Relaxed structures from a DFT study of the reaction O-H* + SiMe3(NMe2) → O-SiMe3* + HNMe2 (first ligand exchange) on hydroxylated β-Ga2O3(010), with 5.8 terminal OH and 5.8 bridging OH per nm²

They can include metastable forms and reference structures, such as a clean host or a free molecule. Learned potentials proposed many of the starting structures, and made any amorphous part.

A slab (C5Ga48H47NO88Si), relaxed in r2SCAN+rVV10 with the first 64 atoms held:
190
Lattice="11.595 0 0 -2.9132 11.8541 0 0 0 30" pbc="T T F"
H 0.086 2.013 6
H 5.876 2.017 6.003
H 3.481 5.823 6.08
H 9.279 5.826 6.08
H 0.776 6.104 6.14
H 6.575 6.106 6.142
H 3.143 9.469 6.338
H 8.938 9.467 6.337
O 2.661 6.245 6.365
O 8.458 6.245 6.366
O -0.102 5.953 6.536
O 5.697 5.956 6.537
O 2.764 10.25 6.752
O 8.56 10.249 6.75
O -0.211 1.915 6.909
O 5.583 1.913 6.912
H -0.789 7.461 7.335
H 5.008 7.463 7.335
H 4.661 0.448 7.402
H 10.461 0.448 7.402
H -1.98 11.414 7.382
H 3.818 11.414 7.382
H 4.384 3.201 7.571
H 10.173 3.206 7.567
Ga 0.117 4.928 8.009
Ga 5.914 4.929 8.009
Ga 2.827 6.977 7.999
Ga 8.624 6.977 8
O 1.466 0.061 8.066
O 7.263 0.061 8.067
O -1.32 7.886 8.054
O 4.477 7.888 8.054
O 1.3 11.826 8.139
O 7.098 11.827 8.137
O 1.547 3.789 8.156
O 7.344 3.789 8.156
O 4.306 3.982 8.152
O 10.102 3.982 8.155
O 1.374 8.075 8.207
O 7.172 8.075 8.207
Ga 1.709 9.922 8.244
Ga 7.506 9.922 8.243
Ga 1.116 1.959 8.26
Ga 6.912 1.959 8.261
Ga 2.921 4.041 9.534
Ga 8.717 4.042 9.535
Ga 4.236 1.048 9.645
Ga 10.034 1.049 9.644
O 2.686 2.036 9.598
O 8.483 2.036 9.598
O 0.06 5.902 9.586
O 5.857 5.903 9.587
O 2.857 5.961 9.554
O 8.654 5.961 9.555
Ga -0.029 7.827 9.558
Ga 5.768 7.827 9.558
O 0.17 9.835 9.603
O 5.967 9.835 9.604
Ga -1.381 10.825 9.586
Ga 4.416 10.825 9.586
O 2.834 9.941 9.747
O 8.632 9.941 9.747
O 0.026 1.931 9.768
O 5.823 1.93 9.769
O 4.15 3.979 11.048
O 9.948 3.977 11.041
O -1.293 7.884 11.039
O 4.504 7.878 11.041
O 1.541 3.846 11.135
O 7.337 3.847 11.132
Ga -0.036 4.836 11.067
Ga 5.762 4.839 11.07
Ga 2.896 7 11.075
Ga 8.695 7.005 11.072
O 1.331 8.016 11.139
O 7.127 8.015 11.14
O 4.275 0.048 11.189
O 10.074 0.047 11.187
Ga 1.33 1.868 11.222
Ga 7.126 1.866 11.221
Ga 1.551 9.993 11.213
Ga 7.347 9.992 11.214
O -1.401 11.813 11.158
O 4.396 11.812 11.158
Ga 2.986 4.039 12.563
Ga 8.78 4.042 12.552
O 0.053 5.908 12.561
O 5.848 5.902 12.571
O 2.816 5.957 12.595
O 8.611 5.961 12.588
Ga -0.127 7.821 12.564
Ga 5.669 7.819 12.565
Ga 4.353 1.063 12.735
Ga 10.151 1.062 12.732
O 0.174 1.917 12.745
O 5.97 1.92 12.744
O 2.777 2.06 12.662
O 8.573 2.056 12.656
O 0.091 9.801 12.651
O 5.888 9.797 12.651
O 2.708 9.941 12.747
O 8.505 9.939 12.75
Ga -1.479 10.815 12.715
Ga 4.321 10.813 12.715
O 4.293 4.009 14.005
O 10.1 4.005 13.968
O -1.416 7.846 14.02
O 4.384 7.84 14.023
Ga 0.086 4.901 14.081
Ga 5.885 4.889 14.088
Ga 2.799 6.955 14.14
Ga 8.598 6.953 14.136
O 1.637 3.908 14.174
O 7.442 3.909 14.163
O 1.246 7.944 14.16
O 7.045 7.943 14.17
Ga 1.443 9.954 14.232
Ga 7.244 9.955 14.238
O 4.265 0.029 14.257
O 10.059 0.025 14.251
Ga 1.4 1.897 14.27
Ga 7.213 1.898 14.257
O -1.437 11.828 14.267
O 4.36 11.827 14.268
Ga 3.207 3.992 15.517
Ga 9.039 3.99 15.497
Ga -0.301 7.842 15.532
Ga 5.503 7.844 15.531
O 5.823 1.975 15.642
O 2.785 2.162 15.64
O 8.587 2.163 15.63
O 5.908 5.945 15.615
O 0.11 5.956 15.605
O 0.042 9.687 15.59
O 5.839 9.692 15.588
O 0.027 1.959 15.667
O 2.859 5.887 15.682
O 8.657 5.881 15.673
O 2.74 9.88 15.74
Ga 4.217 1.025 15.82
Ga 10.013 1.016 15.817
O 8.539 9.902 15.758
Ga -1.399 10.8 15.81
Ga 4.389 10.794 15.807
H -0.142 2.802 16.156
H 5.76 2.754 16.224
H -0.356 5.425 16.308
H 5.446 5.46 16.34
H 3.393 6.392 16.363
H 9.192 6.382 16.355
H 2.208 10.301 16.458
H 8.005 10.33 16.472
O 10.407 4.041 16.776
O 4.527 4.042 16.879
O -1.361 7.524 17.031
O 4.453 7.517 17.029
O 7.281 11.836 17.288
O 1.549 11.852 17.287
H -1.79 8.312 17.38
H 4.051 8.3 17.416
O -1.193 11.543 17.436
O 4.529 11.52 17.449
H 6.391 11.664 17.646
H 6.6 0.049 17.728
H 0.976 0.248 17.684
H 10.105 3.919 17.726
H 0.669 11.686 17.673
H 4.216 4.011 17.787
H 8.013 2.549 18.429
H 0.747 2.623 18.412
H 7.922 4.97 18.551
H 0.226 5.702 18.88
H 9.305 1.681 19.244
H 9.27 5.876 19.239
C 8.674 2.568 19.304
N 9.49 3.782 19.295
H -0.038 1.424 19.44
C 0.467 2.392 19.444
C 8.659 4.981 19.364
C 0.239 5.403 19.931
H 1.389 2.276 20.021
H 8.049 2.495 20.204
Si -0.583 3.748 20.182
H 8.102 5.055 20.308
H 1.282 5.35 20.252
H -0.236 6.201 20.506
C 10.724 3.418 22
H 10.256 2.444 22.16
H 10.078 4.177 22.446
H 0.072 3.423 22.552

A slab (C5Ga48H47NO88Si), relaxed in r2SCAN+rVV10 with the first 64 atoms held:
190
Lattice="11.595 0 0 -2.9132 11.8541 0 0 0 30" pbc="T T F"
H 0.086 2.013 6
H 5.876 2.017 6.003
H 3.481 5.823 6.08
H 9.279 5.826 6.08
H 0.776 6.104 6.14
H 6.575 6.106 6.142
H 3.143 9.469 6.338
H 8.938 9.467 6.337
O 2.661 6.245 6.365
O 8.458 6.245 6.366
O -0.102 5.953 6.536
O 5.697 5.956 6.537
O 2.764 10.25 6.752
O 8.56 10.249 6.75
O -0.211 1.915 6.909
O 5.583 1.913 6.912
H -0.789 7.461 7.335
H 5.008 7.463 7.335
H 4.661 0.448 7.402
H 10.461 0.448 7.402
H -1.98 11.414 7.382
H 3.818 11.414 7.382
H 4.384 3.201 7.571
H 10.173 3.206 7.567
Ga 0.117 4.928 8.009
Ga 5.914 4.929 8.009
Ga 2.827 6.977 7.999
Ga 8.624 6.977 8
O 1.466 0.061 8.066
O 7.263 0.061 8.067
O -1.32 7.886 8.054
O 4.477 7.888 8.054
O 1.3 11.826 8.139
O 7.098 11.827 8.137
O 1.547 3.789 8.156
O 7.344 3.789 8.156
O 4.306 3.982 8.152
O 10.102 3.982 8.155
O 1.374 8.075 8.207
O 7.172 8.075 8.207
Ga 1.709 9.922 8.244
Ga 7.506 9.922 8.243
Ga 1.116 1.959 8.26
Ga 6.912 1.959 8.261
Ga 2.921 4.041 9.534
Ga 8.717 4.042 9.535
Ga 4.236 1.048 9.645
Ga 10.034 1.049 9.644
O 2.686 2.036 9.598
O 8.483 2.036 9.598
O 0.06 5.902 9.586
O 5.857 5.903 9.587
O 2.857 5.961 9.554
O 8.654 5.961 9.555
Ga -0.029 7.827 9.558
Ga 5.768 7.827 9.558
O 0.17 9.835 9.603
O 5.967 9.835 9.604
Ga -1.381 10.825 9.586
Ga 4.416 10.825 9.586
O 2.834 9.941 9.747
O 8.632 9.941 9.747
O 0.026 1.931 9.768
O 5.823 1.93 9.769
O 4.151 3.978 11.048
O 9.947 3.982 11.05
O -1.29 7.878 11.042
O 4.506 7.882 11.04
O 1.541 3.849 11.132
O 7.34 3.848 11.136
Ga -0.036 4.845 11.079
Ga 5.763 4.839 11.071
Ga 2.9 7.004 11.071
Ga 8.696 7.003 11.071
O 1.332 8.012 11.14
O 7.126 8.014 11.137
O 4.276 0.048 11.188
O 10.074 0.048 11.187
Ga 1.329 1.872 11.213
Ga 7.126 1.872 11.223
Ga 1.55 9.991 11.215
Ga 7.342 9.992 11.207
O -1.403 11.817 11.151
O 4.394 11.816 11.156
Ga 2.984 4.047 12.562
Ga 8.787 4.045 12.572
O 0.049 5.896 12.588
O 5.841 5.898 12.575
O 2.82 5.963 12.589
O 8.612 5.963 12.59
Ga -0.122 7.813 12.571
Ga 5.669 7.818 12.566
O 0.097 9.797 12.643
O 5.884 9.809 12.645
Ga 4.359 1.062 12.732
Ga 10.146 1.064 12.729
O 0.167 1.927 12.742
O 2.777 2.056 12.654
O 8.573 2.059 12.658
O 8.5 9.941 12.738
Ga -1.476 10.799 12.694
Ga 4.316 10.821 12.716
O 5.973 1.921 12.75
O 2.706 9.947 12.752
O 4.289 3.997 14.008
O 10.085 3.989 14.007
O -1.412 7.87 14.017
O 4.375 7.856 14.016
Ga 0.074 4.881 14.119
Ga 5.878 4.885 14.094
Ga 2.796 6.959 14.133
Ga 8.596 6.986 14.119
O 7.026 7.953 14.144
Ga 1.423 1.893 14.221
O 1.644 3.911 14.156
O 7.432 3.9 14.183
O 1.245 7.947 14.17
Ga 1.445 9.959 14.24
Ga 7.227 9.961 14.217
O -1.422 11.819 14.235
O 4.271 0.036 14.257
O 10.077 0.041 14.259
Ga 7.224 1.902 14.267
O 4.371 11.834 14.268
Ga 3.189 3.997 15.514
Ga 9.014 4.011 15.546
Ga -0.303 7.835 15.54
Ga 5.489 7.852 15.527
O 2.767 2.156 15.638
O 8.619 2.165 15.638
O 0.07 5.939 15.633
O 8.612 5.92 15.633
O 5.88 5.955 15.609
O 0.047 9.694 15.591
O 5.841 9.698 15.589
O 0.082 1.997 15.692
O 5.836 1.955 15.669
O 2.843 5.893 15.67
O 8.536 9.863 15.715
Ga 4.212 1.032 15.818
Ga 10.051 1.043 15.821
O 2.744 9.915 15.757
Ga -1.412 10.779 15.767
Ga 4.401 10.812 15.815
H 5.768 2.741 16.243
H -0.475 5.447 16.329
H 5.428 5.471 16.34
H 3.372 6.402 16.354
H 9.117 6.386 16.351
H 7.999 10.264 16.436
H 0.629 1.812 16.473
H 2.205 10.327 16.474
O 4.503 4.032 16.874
O 10.098 4.371 16.984
O 4.421 7.529 17.014
O -1.345 7.562 17.045
O 4.388 0.001 17.29
O 10.278 0.014 17.296
O -1.368 11.658 17.345
H 4.022 8.311 17.405
H -1.718 8.357 17.434
O 4.619 11.546 17.443
H 10.585 3.712 17.512
H 6.763 0.197 17.729
H -2.264 11.722 17.709
H 0.602 11.7 17.685
H 6.48 11.72 17.681
H 4.188 4.038 17.782
H 1.528 4.572 17.776
H 1.661 2.209 18.288
H 0.383 5.603 18.623
C 1.019 4.727 18.739
H 8.773 2.633 18.85
N 0.232 3.551 19.074
H 9.584 5.694 19.149
C 1.087 2.38 19.207
H 0.488 1.486 19.392
H 1.797 4.95 19.488
H 9.653 1.407 19.76
C 9.233 2.414 19.817
H 1.815 2.478 20.027
C 9.825 5.414 20.176
Si 10.525 3.69 20.256
H 8.441 2.396 20.57
H -1.078 6.157 20.579
H 8.909 5.464 20.77
C -0.417 3.342 21.977
H -0.05 2.318 22.076
H 0.403 4.016 22.237
H 10.392 3.48 22.724

A slab (C5Ga48H47NO88Si), relaxed in r2SCAN+rVV10 with the first 64 atoms held:
190
Lattice="11.595 0 0 -2.9132 11.8541 0 0 0 30" pbc="T T F"
H 0.086 2.013 6
H 5.876 2.017 6.003
H 3.481 5.823 6.08
H 9.279 5.826 6.08
H 0.776 6.104 6.14
H 6.575 6.106 6.142
H 3.143 9.469 6.338
H 8.938 9.467 6.337
O 2.661 6.245 6.366
O 8.458 6.245 6.366
O -0.102 5.953 6.536
O 5.697 5.956 6.538
O 8.56 10.249 6.75
O 2.764 10.25 6.752
O -0.211 1.915 6.909
O 5.583 1.913 6.912
H -0.789 7.461 7.334
H 5.008 7.463 7.335
H 4.661 0.448 7.402
H 10.461 0.448 7.402
H -1.98 11.414 7.382
H 3.818 11.414 7.382
H 4.384 3.201 7.571
H 10.173 3.206 7.567
Ga 0.117 4.928 8.009
Ga 5.914 4.929 8.009
Ga 2.827 6.977 7.999
Ga 8.624 6.977 8
O 1.466 0.061 8.066
O 7.262 0.062 8.067
O -1.32 7.886 8.054
O 4.476 7.888 8.054
O 1.3 11.826 8.138
O 7.098 11.827 8.137
O 1.547 3.789 8.156
O 7.344 3.789 8.156
O 4.306 3.982 8.152
O 10.102 3.982 8.155
O 1.374 8.075 8.206
O 7.172 8.075 8.206
Ga 1.709 9.922 8.244
Ga 7.506 9.922 8.244
Ga 1.116 1.959 8.26
Ga 6.912 1.959 8.261
Ga 2.921 4.041 9.534
Ga 8.717 4.042 9.535
Ga 4.236 1.048 9.644
Ga 10.034 1.049 9.644
O 2.686 2.036 9.598
O 8.483 2.036 9.598
O 0.06 5.902 9.586
O 5.857 5.903 9.587
O 2.857 5.961 9.554
O 8.654 5.961 9.554
Ga -0.03 7.827 9.558
Ga 5.768 7.827 9.558
O 0.17 9.834 9.603
O 5.967 9.835 9.604
Ga -1.381 10.825 9.586
Ga 4.416 10.825 9.586
O 2.834 9.941 9.747
O 8.632 9.941 9.747
O 0.026 1.931 9.768
O 5.823 1.93 9.769
O 4.15 3.979 11.048
O 9.948 3.977 11.043
O -1.294 7.884 11.038
O 4.504 7.879 11.041
O 1.541 3.846 11.134
O 7.338 3.846 11.133
Ga -0.036 4.837 11.068
Ga 5.762 4.839 11.069
Ga 2.896 7.002 11.074
Ga 8.695 7.005 11.07
O 1.331 8.016 11.139
O 7.127 8.016 11.14
O 4.276 0.049 11.189
O 10.073 0.047 11.188
Ga 1.33 1.868 11.222
Ga 7.126 1.866 11.22
Ga 1.55 9.994 11.213
Ga 7.348 9.993 11.214
O -1.401 11.813 11.158
O 4.396 11.812 11.158
Ga 2.984 4.04 12.563
Ga 8.782 4.041 12.556
O 0.051 5.907 12.564
O 5.847 5.902 12.571
O 2.816 5.959 12.593
O 8.612 5.959 12.584
Ga -0.127 7.822 12.563
Ga 5.669 7.819 12.566
Ga 4.352 1.064 12.735
Ga 10.151 1.061 12.734
O 0.174 1.917 12.746
O 5.97 1.92 12.745
O 2.776 2.06 12.661
O 8.574 2.055 12.657
O 0.09 9.803 12.65
O 5.887 9.799 12.651
O 2.706 9.941 12.748
O 8.504 9.942 12.75
Ga -1.479 10.817 12.717
Ga 4.319 10.813 12.714
O 4.293 4.008 14.003
O 10.098 4.003 13.977
O -1.417 7.849 14.015
O 4.384 7.843 14.024
Ga 0.084 4.902 14.086
Ga 5.885 4.886 14.087
Ga 2.797 6.958 14.137
Ga 8.597 6.956 14.126
O 1.637 3.912 14.172
O 7.441 3.907 14.166
O 1.243 7.945 14.161
O 7.043 7.943 14.165
Ga 1.439 9.957 14.233
Ga 7.241 9.955 14.235
O 4.264 0.032 14.257
O 10.061 0.027 14.255
Ga 1.401 1.9 14.27
Ga 7.213 1.897 14.256
O -1.438 11.829 14.271
O 4.361 11.825 14.267
Ga 3.207 3.996 15.514
Ga 9.038 3.99 15.508
Ga -0.306 7.842 15.53
Ga 5.503 7.842 15.532
O 5.823 1.969 15.644
O 2.783 2.166 15.635
O 8.583 2.161 15.633
O 5.906 5.943 15.613
O 0.104 5.954 15.613
O 0.038 9.689 15.589
O 5.839 9.689 15.588
O 0.022 1.971 15.662
O 2.856 5.892 15.678
O 8.66 5.886 15.66
O 2.735 9.884 15.741
Ga 4.211 1.028 15.821
Ga 10.015 1.022 15.82
O 8.535 9.893 15.754
Ga -1.404 10.799 15.814
Ga 4.388 10.79 15.805
H 5.783 2.734 16.245
H -0.111 2.79 16.192
H -0.368 5.425 16.315
H 5.445 5.458 16.338
H 9.2 6.394 16.339
H 3.392 6.397 16.358
H 2.204 10.302 16.461
H 8 10.318 16.467
O 10.376 4.051 16.814
O 4.517 4.048 16.883
O -1.383 7.53 17.018
O 4.452 7.515 17.031
O 4.435 0.001 17.289
H -1.843 8.316 17.33
O 7.296 11.851 17.294
H 4.06 8.301 17.424
O -1.242 11.537 17.446
O 4.549 11.496 17.452
H 0.857 0.126 17.715
H 6.652 0.087 17.731
H 0.644 11.698 17.683
H 6.409 11.675 17.658
H 10.054 4.044 17.763
H 4.192 4.064 17.786
H 7.51 5.68 17.811
H 7.571 2.408 17.965
H 6.112 2.719 18.912
C 7.318 5.675 18.887
C 7.199 2.608 18.975
H 6.234 5.746 19.018
H 7.747 6.589 19.304
H 9.802 1.932 19.435
H -0.234 2.749 19.367
N 9.704 4.04 19.436
H -0.093 5.127 19.401
H 10.053 6.118 19.484
H 7.397 1.715 19.572
Si 7.963 4.137 19.719
C 10.361 2.788 19.813
C -1.091 5.195 19.846
H 10.476 2.684 20.902
H -0.97 5.255 20.937
C 7.6 4.214 21.553
H 6.523 4.241 21.735
H 8.031 5.106 22.013
H 7.997 3.341 22.078

A slab (C3Ga48H40O88Si), relaxed in r2SCAN+rVV10 with the first 64 atoms held:
180
Lattice="11.595 0 0 -2.9132 11.8541 0 0 0 30" pbc="T T F"
H 0.086 2.013 6
H 5.876 2.017 6.003
H 3.481 5.823 6.08
H 9.279 5.826 6.08
H 0.776 6.104 6.14
H 6.575 6.106 6.142
H 3.143 9.469 6.338
H 8.938 9.467 6.337
O 2.661 6.245 6.365
O 8.458 6.245 6.366
O -0.102 5.953 6.536
O 5.697 5.956 6.537
O 2.764 10.25 6.752
O 8.56 10.249 6.75
O -0.211 1.915 6.909
O 5.583 1.913 6.912
H -0.789 7.461 7.335
H 5.008 7.463 7.335
H 4.661 0.448 7.402
H 10.461 0.448 7.402
H -1.98 11.414 7.382
H 3.818 11.414 7.382
H 4.384 3.201 7.571
H 10.173 3.206 7.567
Ga 0.117 4.928 8.009
Ga 5.914 4.929 8.009
Ga 2.827 6.977 7.999
Ga 8.624 6.977 8
O 1.466 0.061 8.066
O 7.263 0.061 8.067
O -1.32 7.886 8.054
O 4.477 7.888 8.054
O 1.3 11.826 8.139
O 7.098 11.827 8.137
O 1.547 3.789 8.156
O 7.344 3.789 8.156
O 4.306 3.982 8.152
O 10.102 3.982 8.155
O 1.374 8.075 8.207
O 7.172 8.075 8.207
Ga 1.709 9.922 8.244
Ga 7.506 9.922 8.243
Ga 1.116 1.959 8.26
Ga 6.912 1.959 8.261
Ga 2.921 4.041 9.534
Ga 8.717 4.042 9.535
Ga 4.236 1.048 9.645
Ga 10.034 1.049 9.644
O 2.686 2.036 9.598
O 8.483 2.036 9.598
O 0.06 5.902 9.586
O 5.857 5.903 9.587
O 2.857 5.961 9.554
O 8.654 5.961 9.555
Ga -0.029 7.827 9.558
Ga 5.768 7.827 9.558
O 0.17 9.835 9.603
O 5.967 9.835 9.604
Ga -1.381 10.825 9.586
Ga 4.416 10.825 9.586
O 2.834 9.941 9.747
O 8.632 9.941 9.747
O 0.026 1.931 9.768
O 5.823 1.93 9.769
O 4.15 3.978 11.048
O 9.947 3.98 11.049
O -1.293 7.879 11.038
O 4.504 7.88 11.04
O 1.542 3.848 11.134
O 7.339 3.849 11.132
Ga -0.036 4.839 11.07
Ga 5.762 4.838 11.069
Ga 2.897 7.002 11.073
Ga 8.694 7.002 11.073
O 1.33 8.013 11.14
O 7.127 8.013 11.138
O 4.275 0.049 11.189
O 10.074 0.047 11.186
Ga 1.329 1.869 11.22
Ga 7.128 1.869 11.219
Ga 1.549 9.992 11.212
Ga 7.346 9.991 11.211
O -1.403 11.814 11.158
O 4.395 11.813 11.157
Ga 2.983 4.044 12.562
Ga 8.78 4.044 12.565
O 0.049 5.9 12.574
O 5.845 5.901 12.57
O 2.812 5.96 12.593
O 8.611 5.961 12.592
Ga -0.128 7.818 12.563
Ga 5.67 7.817 12.565
O 0.09 9.8 12.648
O 5.888 9.798 12.646
Ga 4.353 1.066 12.732
Ga 10.151 1.068 12.726
O 0.172 1.926 12.744
O 5.97 1.924 12.742
O 2.776 2.062 12.66
O 8.573 2.06 12.652
O 2.705 9.94 12.747
O 8.506 9.937 12.744
Ga -1.479 10.813 12.714
Ga 4.319 10.81 12.712
O 4.289 4.009 14.003
O 10.084 4.007 14.007
O -1.413 7.845 14.015
O 4.381 7.843 14.02
Ga 0.076 4.889 14.093
Ga 5.879 4.891 14.089
Ga 2.799 6.955 14.139
Ga 8.597 6.96 14.136
O 10.069 0.028 14.241
O 1.635 3.911 14.175
O 7.435 3.911 14.172
O 1.243 7.94 14.167
O 7.04 7.944 14.161
Ga 1.441 9.962 14.23
Ga 7.239 9.955 14.228
O 4.265 0.036 14.254
Ga 1.412 1.899 14.259
Ga 7.209 1.894 14.253
O -1.44 11.831 14.263
O 4.361 11.825 14.261
Ga 3.212 3.994 15.52
Ga 9.005 3.993 15.526
Ga 5.498 7.849 15.53
Ga -0.294 7.853 15.523
O 5.822 1.968 15.64
O 2.78 2.165 15.639
O 8.585 2.156 15.609
O 0.093 5.941 15.623
O 5.903 5.95 15.612
O 0.041 9.701 15.577
O 5.834 9.695 15.581
O 0.017 1.968 15.652
O 2.852 5.888 15.681
O 8.652 5.894 15.672
O 2.735 9.889 15.739
O 8.534 9.893 15.737
Ga 4.212 1.027 15.822
Ga 10.004 1.015 15.805
Ga -1.409 10.8 15.806
Ga 4.386 10.797 15.806
H -0.032 2.746 16.234
H 5.787 2.732 16.243
H -0.38 5.472 16.347
H 5.448 5.465 16.34
H 3.385 6.395 16.362
H 9.173 6.399 16.36
H 2.202 10.309 16.457
H 7.997 10.308 16.455
O 4.531 4.044 16.876
O 10.22 4.05 16.955
O -1.349 7.541 17.011
O 4.445 7.52 17.024
O 1.53 11.848 17.284
O 7.292 11.821 17.263
H -1.707 8.325 17.437
H 4.066 8.3 17.438
O -1.224 11.528 17.439
O 4.538 11.538 17.438
H 0.889 0.126 17.731
H 6.611 0.059 17.734
H 0.655 11.688 17.681
H 6.415 11.668 17.659
H 4.233 4.022 17.788
H 8.003 2.202 18.231
H 7.399 3.867 18.217
Si 9.855 3.848 18.564
C 8.11 3.184 18.698
H 10.978 1.655 18.832
H 0.524 2.988 19.087
H 9.196 6.173 19.13
C -0.499 2.648 19.273
H -0.668 5.958 19.332
C 9.96 5.471 19.471
H 7.805 3.099 19.745
H -0.618 2.548 20.354
H 9.813 5.309 20.542

A slab (C3Ga48H40O88Si), relaxed in r2SCAN+rVV10 with the first 64 atoms held:
180
Lattice="11.595 0 0 -2.9132 11.8541 0 0 0 30" pbc="T T F"
H 0.086 2.013 6
H 5.876 2.017 6.003
H 3.481 5.823 6.08
H 9.279 5.826 6.08
H 0.776 6.104 6.14
H 6.575 6.106 6.142
H 3.143 9.469 6.338
H 8.938 9.467 6.337
O 2.661 6.245 6.365
O 8.458 6.245 6.366
O -0.102 5.953 6.536
O 5.697 5.956 6.537
O 2.764 10.25 6.752
O 8.56 10.249 6.75
O -0.211 1.915 6.909
O 5.583 1.913 6.912
H -0.789 7.461 7.335
H 5.008 7.463 7.335
H 4.661 0.448 7.402
H 10.461 0.448 7.402
H -1.98 11.414 7.382
H 3.818 11.414 7.382
H 4.384 3.201 7.571
H 10.173 3.206 7.567
Ga 0.117 4.928 8.009
Ga 5.914 4.929 8.009
Ga 2.827 6.977 7.999
Ga 8.624 6.977 8
O 1.466 0.061 8.066
O 7.263 0.061 8.067
O -1.32 7.886 8.054
O 4.477 7.888 8.054
O 1.3 11.826 8.139
O 7.098 11.827 8.137
O 1.547 3.789 8.156
O 7.344 3.789 8.156
O 4.306 3.982 8.152
O 10.102 3.982 8.155
O 1.374 8.075 8.207
O 7.172 8.075 8.207
Ga 1.709 9.922 8.244
Ga 7.506 9.922 8.243
Ga 1.116 1.959 8.26
Ga 6.912 1.959 8.261
Ga 2.921 4.041 9.534
Ga 8.717 4.042 9.535
Ga 4.236 1.048 9.645
Ga 10.034 1.049 9.644
O 2.686 2.036 9.598
O 8.483 2.036 9.598
O 0.06 5.902 9.586
O 5.857 5.903 9.587
O 2.857 5.961 9.554
O 8.654 5.961 9.555
Ga -0.029 7.827 9.558
Ga 5.768 7.827 9.558
O 0.17 9.835 9.603
O 5.967 9.835 9.604
Ga -1.381 10.825 9.586
Ga 4.416 10.825 9.586
O 2.834 9.941 9.747
O 8.632 9.941 9.747
O 0.026 1.931 9.768
O 5.823 1.93 9.769
O 4.15 3.978 11.048
O 9.947 3.978 11.048
O -1.293 7.88 11.039
O 4.504 7.88 11.04
O 1.541 3.847 11.134
O 7.338 3.847 11.133
Ga -0.036 4.838 11.069
Ga 5.761 4.838 11.069
Ga 2.898 7.001 11.073
Ga 8.694 7.005 11.07
O 1.331 8.014 11.141
O 7.127 8.015 11.138
O 4.275 0.048 11.189
O 10.073 0.049 11.187
Ga 1.329 1.869 11.22
Ga 7.127 1.868 11.221
Ga 1.55 9.993 11.213
Ga 7.346 9.993 11.211
O -1.402 11.814 11.158
O 4.394 11.813 11.158
Ga 2.983 4.042 12.562
Ga 8.779 4.042 12.562
O 0.047 5.901 12.571
O 5.846 5.901 12.569
O 2.813 5.959 12.592
O 8.612 5.96 12.586
Ga -0.126 7.819 12.563
Ga 5.67 7.818 12.565
O 0.091 9.8 12.649
O 5.887 9.801 12.646
Ga 4.352 1.065 12.733
Ga 10.15 1.067 12.731
O 0.172 1.924 12.745
O 5.969 1.921 12.744
O 2.775 2.061 12.661
O 8.571 2.059 12.657
O 2.706 9.941 12.748
O 8.505 9.94 12.743
Ga -1.479 10.814 12.714
Ga 4.318 10.813 12.714
O 4.29 4.009 14.004
O 10.083 4.002 14.003
O -1.41 7.848 14.017
O 4.381 7.842 14.02
Ga 0.075 4.886 14.088
Ga 5.879 4.892 14.089
Ga 2.799 6.953 14.139
Ga 8.596 6.968 14.123
O 10.066 0.032 14.25
O 1.635 3.911 14.172
O 7.433 3.908 14.173
O 1.244 7.939 14.168
O 7.037 7.945 14.153
Ga 1.442 9.96 14.234
Ga 7.239 9.958 14.227
O 4.262 0.034 14.255
Ga 1.407 1.899 14.261
Ga 7.206 1.893 14.26
O -1.442 11.831 14.266
O 4.36 11.826 14.265
Ga 3.211 3.995 15.519
Ga 9.001 3.994 15.52
Ga -0.294 7.846 15.527
Ga 5.498 7.848 15.53
O 0.006 1.983 15.649
O 5.814 1.966 15.644
O 2.776 2.167 15.64
O 8.577 2.158 15.633
O 0.096 5.937 15.618
O 5.907 5.953 15.61
O 0.041 9.695 15.581
O 5.834 9.693 15.58
O 2.853 5.887 15.681
O 8.655 5.897 15.65
O 2.737 9.894 15.744
O 8.538 9.875 15.729
Ga 4.204 1.024 15.822
Ga 10.001 1.018 15.819
Ga -1.411 10.791 15.804
Ga 4.39 10.799 15.811
H 5.76 2.742 16.232
H -0.039 2.758 16.234
H -0.383 5.462 16.334
H 5.453 5.468 16.34
H 9.167 6.397 16.344
H 3.386 6.396 16.362
H 8.002 10.303 16.444
H 2.202 10.313 16.462
O 4.535 4.043 16.872
O 10.215 4.067 16.948
O -1.337 7.531 17.029
O 4.443 7.516 17.022
O 7.338 11.789 17.244
O 1.515 11.846 17.285
H -1.709 8.321 17.432
H 4.067 8.293 17.443
O -1.25 11.524 17.438
O 4.564 11.542 17.44
H 0.831 0.064 17.727
H 6.649 0.086 17.735
H 6.479 11.649 17.678
H 0.641 11.687 17.684
H 4.235 4.042 17.785
H 7.44 4.722 18.215
H 8.385 6.186 18.508
Si 9.847 4.16 18.566
H 8.744 1.949 18.774
C 8.269 5.14 18.797
H -0.142 5.992 18.965
H 10.458 1.816 19.152
C 9.58 2.455 19.265
H 0.611 4.412 19.257
C -0.303 4.998 19.391
H 7.963 5.117 19.847
H 9.348 2.516 20.332
H -0.463 5.113 20.465
